Relaxed structures from a DFT study of In on Al's site at the threading edge (a-type) dislocation in AlN (P63mc)

They can include metastable forms and reference structures, such as a clean host or a free molecule. Learned potentials proposed many of the starting structures, and made any amorphous part.

The defect in the dipole's cell (Al339InN340), relaxed in r2SCAN:
680
Lattice="26.4386 0 -0.0002 1.6211 26.9622 -0.0001 0 0 9.9566" pbc="T T T"
Al 18.094 19.342 -0.001
N 8.981 9.06 1.822
N 22.189 16.216 1.839
N 20.862 19.046 1.799
N 23.519 19.033 1.803
N 18.917 0.205 1.9
N 22.188 0.178 1.899
N 25.49 0.275 1.898
N 2.373 0.428 1.897
N 15.613 0.355 1.9
N 12.293 0.545 1.901
N 5.697 0.592 1.899
N 8.994 0.653 1.901
N 20.568 2.832 1.895
N 23.808 2.845 1.895
N 0.644 2.946 1.896
N 17.322 2.904 1.897
N 3.96 3.107 1.898
N 14.029 3.065 1.899
N 7.323 3.304 1.902
N 10.677 3.283 1.902
N 19.006 5.521 1.892
N 22.188 5.487 1.89
N 25.38 5.532 1.892
N 15.801 5.635 1.897
N 2.169 5.657 1.897
N 12.525 5.844 1.905
N 5.465 5.872 1.906
N 8.985 6.246 1.932
N 20.658 8.189 1.882
N 23.725 8.19 1.882
N 17.612 8.282 1.883
N 26.778 8.287 1.882
N 3.336 8.477 1.879
N 14.624 8.462 1.881
N 11.751 8.738 1.858
N 6.205 8.763 1.856
N 22.191 10.882 1.872
N 25.177 10.948 1.873
N 19.208 10.951 1.874
N 1.682 11.138 1.876
N 16.268 11.137 1.877
N 4.585 11.386 1.871
N 13.367 11.374 1.873
N 7.483 11.627 1.858
N 10.477 11.621 1.858
N 20.713 13.601 1.861
N 23.667 13.595 1.86
N 17.801 13.808 1.873
N 26.583 13.798 1.871
N 3.052 14.041 1.875
N 14.895 14.042 1.877
N 5.982 14.246 1.871
N 11.971 14.244 1.872
N 8.978 14.315 1.869
N 25.064 16.433 1.862
N 19.316 16.454 1.866
N 1.515 16.701 1.876
N 16.426 16.715 1.878
N 4.462 16.891 1.877
N 13.484 16.897 1.878
N 7.464 16.989 1.877
N 10.487 16.991 1.877
N 26.318 19.349 1.878
N 18.054 19.373 1.882
N 2.847 19.523 1.88
N 15.089 19.543 1.883
N 5.894 19.635 1.882
N 12.051 19.647 1.883
N 8.974 19.679 1.883
N 20.242 21.924 1.857
N 24.094 21.904 1.853
N 16.995 22.098 1.9
N 27.353 22.057 1.898
N 4.165 22.214 1.893
N 7.377 22.308 1.891
N 10.57 22.322 1.892
N 13.767 22.251 1.894
N 22.168 24.454 1.908
N 18.817 24.615 1.905
N 25.522 24.57 1.903
N 2.41 24.726 1.897
N 15.502 24.799 1.899
N 5.71 24.879 1.896
N 12.227 24.933 1.897
N 8.975 24.96 1.896
Al 22.188 17.956 2.43
In 22.176 20.806 2.351
Al 18.934 2.015 2.475
Al 22.188 1.986 2.474
Al 25.464 2.071 2.476
Al 2.332 2.222 2.476
Al 15.647 2.157 2.476
Al 5.669 2.397 2.476
Al 12.323 2.354 2.477
Al 8.996 2.47 2.476
Al 20.589 4.631 2.476
Al 23.792 4.643 2.476
Al 0.581 4.738 2.478
Al 17.38 4.704 2.477
Al 3.855 4.896 2.48
Al 14.127 4.86 2.48
Al 7.222 5.1 2.498
Al 10.784 5.076 2.502
Al 19.104 7.318 2.479
Al 22.191 7.282 2.478
Al 25.283 7.327 2.479
Al 1.91 7.448 2.482
Al 16.049 7.43 2.482
Al 4.903 7.637 2.484
Al 13.06 7.615 2.484
Al 7.718 7.941 2.493
Al 10.229 7.92 2.49
Al 20.681 9.978 2.477
Al 23.702 9.979 2.476
Al 17.683 10.077 2.479
Al 26.705 10.081 2.478
Al 3.217 10.274 2.477
Al 14.737 10.263 2.478
Al 6.114 10.537 2.474
Al 11.839 10.518 2.474
Al 8.978 10.76 2.472
Al 19.206 12.733 2.474
Al 22.189 12.659 2.471
Al 25.175 12.729 2.474
Al 1.668 12.933 2.475
Al 16.28 12.935 2.476
Al 4.578 13.174 2.475
Al 13.372 13.166 2.475
Al 7.496 13.378 2.477
Al 10.458 13.373 2.478
Al 20.697 15.364 2.467
Al 23.678 15.357 2.466
Al 17.8 15.599 2.474
Al 26.581 15.585 2.472
Al 3.044 15.834 2.475
Al 14.901 15.837 2.477
Al 5.987 16.021 2.478
Al 11.962 16.02 2.478
Al 8.976 16.086 2.478
Al 19.392 18.239 2.468
Al 24.984 18.213 2.463
Al 1.417 18.495 2.475
Al 16.518 18.511 2.477
Al 4.401 18.676 2.476
Al 13.541 18.683 2.478
Al 7.445 18.77 2.476
Al 10.504 18.773 2.477
Al 18.565 21.12 2.46
Al 25.775 21.089 2.453
Al 2.592 21.295 2.468
Al 15.33 21.319 2.471
Al 5.797 21.418 2.472
Al 12.146 21.431 2.474
Al 8.976 21.464 2.474
Al 20.442 23.688 2.466
Al 23.891 23.665 2.462
Al 27.228 23.841 2.47
Al 17.112 23.888 2.472
Al 4.095 24 2.473
Al 13.832 24.042 2.474
Al 7.358 24.098 2.474
Al 10.593 24.113 2.474
Al 22.17 26.288 2.47
Al 18.857 26.417 2.475
Al 25.481 26.367 2.474
Al 2.365 26.517 2.474
Al 15.538 26.6 2.474
Al 5.686 26.674 2.474
Al 12.244 26.736 2.474
Al 8.976 26.761 2.474
N 7.688 7.846 4.344
N 10.262 7.831 4.344
N 8.977 10.73 4.33
N 20.689 15.343 4.342
N 23.685 15.336 4.341
N 22.185 17.923 4.298
N 24.968 18.197 4.346
N 18.932 2.033 4.386
N 22.189 2.005 4.385
N 25.464 2.093 4.385
N 2.333 2.249 4.386
N 15.646 2.177 4.388
N 5.673 2.424 4.391
N 12.317 2.379 4.392
N 8.996 2.493 4.392
N 20.591 4.642 4.38
N 17.384 4.716 4.382
N 23.792 4.657 4.38
N 0.577 4.755 4.381
N 3.849 4.917 4.387
N 14.131 4.877 4.388
N 7.234 5.13 4.395
N 10.765 5.109 4.394
N 19.109 7.315 4.371
N 22.191 7.283 4.371
N 25.278 7.327 4.371
N 1.895 7.44 4.369
N 16.063 7.419 4.37
N 4.87 7.611 4.363
N 13.091 7.588 4.365
N 20.678 9.969 4.364
N 23.704 9.971 4.364
N 17.677 10.062 4.366
N 26.71 10.067 4.365
N 14.732 10.242 4.367
N 3.222 10.254 4.366
N 6.118 10.507 4.355
N 11.835 10.489 4.356
N 22.188 12.645 4.355
N 19.194 12.716 4.359
N 25.186 12.713 4.358
N 1.681 12.914 4.364
N 16.267 12.915 4.366
N 13.359 13.143 4.364
N 4.591 13.152 4.363
N 7.503 13.358 4.353
N 10.45 13.353 4.354
N 17.794 15.583 4.362
N 26.589 15.569 4.359
N 3.053 15.816 4.366
N 14.893 15.818 4.368
N 5.994 16.007 4.364
N 11.955 16.006 4.365
N 8.976 16.075 4.363
N 19.413 18.228 4.352
N 1.404 18.48 4.368
N 16.532 18.496 4.371
N 4.395 18.67 4.372
N 13.547 18.675 4.373
N 7.444 18.768 4.372
N 10.506 18.77 4.372
N 18.622 21.124 4.403
N 25.718 21.093 4.401
N 2.573 21.305 4.387
N 15.35 21.326 4.388
N 5.791 21.429 4.382
N 12.153 21.439 4.382
N 8.977 21.473 4.38
N 20.475 23.68 4.394
N 23.854 23.658 4.393
N 17.12 23.906 4.39
N 27.219 23.862 4.387
N 4.093 24.023 4.386
N 7.359 24.118 4.384
N 10.595 24.131 4.384
N 13.835 24.06 4.387
N 22.168 26.309 4.389
N 18.86 26.43 4.392
N 25.475 26.381 4.39
N 2.365 26.545 4.387
N 15.536 26.624 4.39
N 5.688 26.702 4.388
N 8.978 26.784 4.388
N 12.243 26.758 4.388
N 22.173 20.754 4.638
Al 5.449 5.88 4.939
Al 12.537 5.851 4.941
Al 8.979 6.303 4.862
Al 8.98 9.001 4.942
Al 22.189 16.21 4.945
Al 18.915 0.23 4.963
Al 22.19 0.204 4.963
Al 25.49 0.298 4.964
Al 15.611 0.376 4.964
Al 2.374 0.457 4.964
Al 5.699 0.616 4.962
Al 12.29 0.568 4.962
Al 8.994 0.673 4.961
Al 17.322 2.925 4.962
Al 20.569 2.851 4.963
Al 23.81 2.867 4.962
Al 0.643 2.969 4.962
Al 3.958 3.133 4.96
Al 14.029 3.087 4.96
Al 7.322 3.33 4.954
Al 10.675 3.31 4.954
Al 19.011 5.531 4.961
Al 22.189 5.498 4.962
Al 25.376 5.545 4.96
Al 15.811 5.644 4.957
Al 2.157 5.669 4.956
Al 20.659 8.187 4.964
Al 23.724 8.19 4.964
Al 17.615 8.276 4.965
Al 26.775 8.283 4.964
Al 14.63 8.446 4.965
Al 3.328 8.462 4.965
Al 6.21 8.727 4.956
Al 11.747 8.703 4.956
Al 19.201 10.939 4.965
Al 22.191 10.874 4.964
Al 25.183 10.938 4.965
Al 1.691 11.121 4.965
Al 16.259 11.119 4.965
Al 4.597 11.363 4.963
Al 13.355 11.351 4.964
Al 7.494 11.598 4.962
Al 10.465 11.591 4.962
Al 20.708 13.589 4.963
Al 23.672 13.584 4.962
Al 17.791 13.792 4.964
Al 26.593 13.782 4.963
Al 3.066 14.02 4.964
Al 14.881 14.02 4.965
Al 5.994 14.227 4.965
Al 11.958 14.223 4.966
Al 8.977 14.299 4.964
Al 19.324 16.441 4.96
Al 25.058 16.418 4.959
Al 1.518 16.682 4.966
Al 16.423 16.694 4.968
Al 4.466 16.876 4.968
Al 13.479 16.88 4.969
Al 7.466 16.979 4.968
Al 10.484 16.981 4.968
Al 20.935 19.041 5.006
Al 23.456 19.012 5
Al 18.096 19.347 4.973
Al 26.275 19.323 4.97
Al 2.827 19.513 4.972
Al 15.108 19.53 4.973
Al 5.888 19.634 4.97
Al 12.057 19.643 4.97
Al 8.975 19.679 4.969
Al 20.357 21.899 5.045
Al 23.97 21.874 5.035
Al 17.019 22.11 4.973
Al 27.329 22.072 4.971
Al 4.157 22.229 4.968
Al 7.375 22.321 4.967
Al 10.573 22.333 4.967
Al 13.775 22.261 4.968
Al 22.168 24.491 4.963
Al 18.824 24.62 4.968
Al 25.512 24.575 4.966
Al 2.408 24.751 4.966
Al 15.503 24.819 4.966
Al 5.71 24.902 4.965
Al 8.976 24.979 4.964
Al 12.227 24.951 4.965
N 11.751 8.738 6.836
N 6.205 8.763 6.834
N 8.981 9.06 6.8
N 22.191 10.883 6.85
N 4.585 11.386 6.849
N 7.483 11.627 6.836
N 10.477 11.621 6.837
N 20.715 13.605 6.839
N 23.666 13.599 6.838
N 5.982 14.246 6.849
N 8.978 14.315 6.848
N 22.19 16.224 6.803
N 25.054 16.446 6.838
N 19.328 16.468 6.841
N 23.488 19.101 6.843
N 26.309 19.348 6.847
N 18.918 0.206 6.878
N 22.188 0.178 6.877
N 15.616 0.35 6.879
N 25.486 0.269 6.876
N 2.371 0.426 6.876
N 12.294 0.544 6.879
N 5.697 0.591 6.878
N 8.995 0.653 6.879
N 20.568 2.832 6.873
N 23.808 2.845 6.873
N 0.643 2.944 6.874
N 17.322 2.904 6.875
N 3.959 3.106 6.876
N 14.03 3.064 6.878
N 7.323 3.304 6.88
N 10.677 3.282 6.88
N 19.006 5.521 6.87
N 22.189 5.487 6.869
N 25.38 5.532 6.87
N 15.801 5.635 6.876
N 2.168 5.656 6.875
N 12.525 5.844 6.884
N 5.464 5.872 6.884
N 8.985 6.246 6.91
N 20.658 8.189 6.86
N 23.725 8.19 6.86
N 17.613 8.283 6.861
N 26.778 8.288 6.86
N 3.335 8.477 6.858
N 14.624 8.463 6.859
N 25.176 10.949 6.851
N 19.208 10.952 6.852
N 1.681 11.14 6.855
N 16.269 11.139 6.856
N 13.367 11.375 6.851
N 17.804 13.814 6.852
N 26.58 13.803 6.85
N 3.051 14.042 6.854
N 14.896 14.043 6.855
N 11.971 14.244 6.85
N 1.512 16.703 6.854
N 16.43 16.717 6.857
N 4.46 16.891 6.855
N 13.486 16.897 6.857
N 7.464 16.989 6.855
N 10.487 16.991 6.855
N 20.902 19.122 6.853
N 18.064 19.373 6.851
N 2.842 19.522 6.859
N 15.095 19.542 6.861
N 5.892 19.635 6.861
N 12.053 19.647 6.862
N 8.975 19.679 6.861
N 23.975 21.841 6.918
N 20.352 21.867 6.922
N 17.01 22.094 6.878
N 27.339 22.053 6.874
N 4.161 22.213 6.871
N 13.771 22.25 6.872
N 7.376 22.308 6.869
N 10.571 22.322 6.87
N 22.168 24.466 6.88
N 25.506 24.549 6.879
N 18.83 24.598 6.881
N 2.405 24.722 6.876
N 15.506 24.796 6.878
N 5.708 24.878 6.874
N 12.228 24.932 6.876
N 8.975 24.96 6.874
Al 22.214 20.645 7.329
Al 22.189 12.66 7.449
Al 20.702 15.368 7.444
Al 23.674 15.36 7.444
Al 22.188 17.947 7.426
Al 24.973 18.226 7.441
Al 19.407 18.254 7.442
Al 18.593 21.114 7.431
Al 25.754 21.081 7.431
Al 2.586 21.295 7.446
Al 15.337 21.319 7.447
Al 23.857 23.647 7.448
Al 20.471 23.669 7.447
Al 27.221 23.836 7.449
Al 17.12 23.884 7.45
Al 18.862 26.407 7.45
Al 25.475 26.355 7.45
Al 18.933 2.014 7.453
Al 22.189 1.985 7.453
Al 25.462 2.068 7.454
Al 2.331 2.22 7.454
Al 15.648 2.154 7.454
Al 5.669 2.396 7.454
Al 12.323 2.353 7.455
Al 8.996 2.469 7.454
Al 20.589 4.63 7.455
Al 23.792 4.643 7.455
Al 0.58 4.737 7.456
Al 17.38 4.703 7.456
Al 3.855 4.895 7.458
Al 14.127 4.859 7.458
Al 7.222 5.1 7.476
Al 10.784 5.075 7.48
Al 19.104 7.318 7.458
Al 22.191 7.282 7.456
Al 25.283 7.327 7.457
Al 1.91 7.448 7.46
Al 16.049 7.43 7.46
Al 4.902 7.637 7.462
Al 13.06 7.615 7.463
Al 7.718 7.941 7.471
Al 10.229 7.92 7.468
Al 20.681 9.979 7.455
Al 23.702 9.98 7.454
Al 17.684 10.078 7.457
Al 26.704 10.082 7.456
Al 3.216 10.275 7.455
Al 14.738 10.264 7.456
Al 6.114 10.537 7.452
Al 11.839 10.518 7.452
Al 8.978 10.761 7.451
Al 19.208 12.735 7.452
Al 25.174 12.731 7.452
Al 1.666 12.936 7.453
Al 16.283 12.938 7.454
Al 4.577 13.174 7.453
Al 13.373 13.166 7.454
Al 7.495 13.378 7.456
Al 10.459 13.373 7.456
Al 17.808 15.607 7.451
Al 26.574 15.592 7.45
Al 3.041 15.835 7.454
Al 14.904 15.838 7.455
Al 5.986 16.021 7.456
Al 11.963 16.02 7.456
Al 8.976 16.086 7.456
Al 1.41 18.496 7.454
Al 16.527 18.513 7.456
Al 4.398 18.676 7.454
Al 13.544 18.684 7.456
Al 7.444 18.77 7.454
Al 10.505 18.773 7.455
Al 5.795 21.417 7.45
Al 12.148 21.431 7.451
Al 8.976 21.463 7.452
Al 4.093 23.999 7.451
Al 13.835 24.04 7.452
Al 7.358 24.097 7.452
Al 10.594 24.113 7.453
Al 22.169 26.29 7.45
Al 2.363 26.515 7.452
Al 15.54 26.598 7.452
Al 5.685 26.673 7.452
Al 12.245 26.735 7.452
Al 8.976 26.761 7.452
N 19.109 7.315 9.349
N 22.191 7.283 9.349
N 25.278 7.326 9.349
N 1.895 7.439 9.347
N 16.063 7.419 9.349
N 4.87 7.611 9.342
N 13.091 7.588 9.343
N 7.688 7.846 9.322
N 10.262 7.831 9.322
N 20.678 9.968 9.343
N 23.704 9.97 9.342
N 17.677 10.061 9.344
N 26.71 10.066 9.343
N 14.732 10.242 9.345
N 3.222 10.254 9.344
N 6.118 10.507 9.333
N 11.835 10.489 9.334
N 8.977 10.73 9.308
N 22.188 12.643 9.333
N 19.193 12.713 9.337
N 25.188 12.71 9.336
N 1.682 12.913 9.342
N 16.266 12.914 9.343
N 13.359 13.143 9.342
N 4.591 13.152 9.341
N 7.503 13.358 9.331
N 10.45 13.353 9.332
N 20.687 15.336 9.321
N 23.687 15.329 9.32
N 17.793 15.581 9.338
N 26.589 15.568 9.336
N 3.053 15.815 9.344
N 14.892 15.818 9.346
N 5.994 16.007 9.342
N 11.955 16.006 9.343
N 8.976 16.075 9.341
N 22.188 17.88 9.27
N 19.395 18.216 9.314
N 24.981 18.189 9.31
N 1.406 18.481 9.347
N 18.931 2.034 9.365
N 22.19 2.006 9.364
N 25.464 2.094 9.362
N 2.333 2.249 9.364
N 15.645 2.179 9.366
N 5.673 2.424 9.369
N 12.317 2.379 9.37
N 8.995 2.493 9.37
N 20.591 4.642 9.358
N 17.383 4.716 9.361
N 23.792 4.657 9.358
N 0.577 4.755 9.36
N 3.85 4.917 9.365
N 14.13 4.877 9.366
N 7.234 5.13 9.373
N 10.764 5.109 9.372
N 16.529 18.496 9.35
N 4.397 18.67 9.35
N 13.545 18.675 9.351
N 7.444 18.768 9.35
N 10.505 18.77 9.35
N 22.228 20.703 9.387
N 18.593 21.117 9.365
N 25.746 21.087 9.362
N 2.577 21.306 9.364
N 15.345 21.326 9.365
N 5.792 21.429 9.36
N 12.152 21.439 9.36
N 8.976 21.473 9.358
N 20.468 23.705 9.367
N 23.856 23.678 9.366
N 17.119 23.907 9.369
N 27.22 23.862 9.366
N 4.093 24.024 9.364
N 7.359 24.118 9.362
N 10.594 24.131 9.363
N 13.834 24.06 9.365
N 22.168 26.311 9.371
N 18.857 26.435 9.367
N 25.477 26.384 9.365
N 2.366 26.546 9.365
N 15.535 26.625 9.368
N 5.688 26.702 9.366
N 8.978 26.785 9.366
N 12.242 26.758 9.367
Al 8.98 6.303 9.84
Al 18.914 0.231 9.941
Al 22.191 0.204 9.94
Al 25.491 0.3 9.941
Al 15.61 0.379 9.941
Al 2.374 0.458 9.942
Al 5.699 0.617 9.94
Al 12.289 0.569 9.94
Al 8.994 0.673 9.939
Al 17.322 2.926 9.94
Al 20.569 2.851 9.941
Al 23.81 2.868 9.94
Al 0.644 2.97 9.94
Al 3.959 3.133 9.938
Al 14.028 3.088 9.938
Al 7.322 3.33 9.932
Al 10.675 3.31 9.932
Al 19.01 5.531 9.939
Al 22.189 5.498 9.94
Al 25.377 5.545 9.938
Al 15.811 5.644 9.935
Al 2.158 5.669 9.934
Al 5.449 5.88 9.918
Al 12.536 5.851 9.919
Al 20.659 8.187 9.942
Al 23.724 8.189 9.942
Al 17.615 8.275 9.943
Al 26.775 8.282 9.942
Al 14.63 8.446 9.943
Al 3.329 8.462 9.943
Al 6.21 8.727 9.934
Al 11.747 8.703 9.934
Al 8.98 9.001 9.921
Al 19.201 10.937 9.944
Al 22.191 10.872 9.943
Al 25.183 10.936 9.943
Al 1.691 11.121 9.942
Al 16.259 11.119 9.943
Al 4.597 11.363 9.941
Al 13.355 11.351 9.942
Al 7.494 11.598 9.94
Al 10.464 11.591 9.94
Al 20.706 13.584 9.941
Al 23.673 13.578 9.941
Al 17.79 13.79 9.941
Al 26.594 13.781 9.94
Al 3.066 14.02 9.942
Al 14.881 14.019 9.943
Al 5.994 14.227 9.943
Al 11.957 14.223 9.944
Al 8.977 14.299 9.942
Al 22.189 16.19 9.938
Al 19.322 16.437 9.939
Al 25.058 16.418 9.938
Al 1.517 16.681 9.944
Al 16.423 16.693 9.945
Al 4.466 16.876 9.946
Al 13.479 16.88 9.947
Al 7.466 16.979 9.946
Al 10.484 16.981 9.946
Al 20.934 19.017 9.924
Al 23.454 19.004 9.927
Al 2.829 19.513 9.95
Al 5.888 19.634 9.948
Al 12.056 19.643 9.948
Al 8.975 19.679 9.947
Al 20.288 21.916 9.933
Al 24.004 21.87 9.918
Al 17.007 22.11 9.949
Al 27.336 22.07 9.947
Al 4.159 22.229 9.945
Al 7.376 22.321 9.945
Al 10.572 22.333 9.945
Al 13.772 22.262 9.946
Al 22.169 24.491 9.943
Al 18.819 24.632 9.946
Al 25.513 24.581 9.944
Al 2.408 24.752 9.944
Al 15.501 24.82 9.944
Al 5.711 24.902 9.943
Al 8.976 24.979 9.943
Al 12.226 24.952 9.943
Al 26.276 19.32 9.952
Al 15.106 19.53 9.951
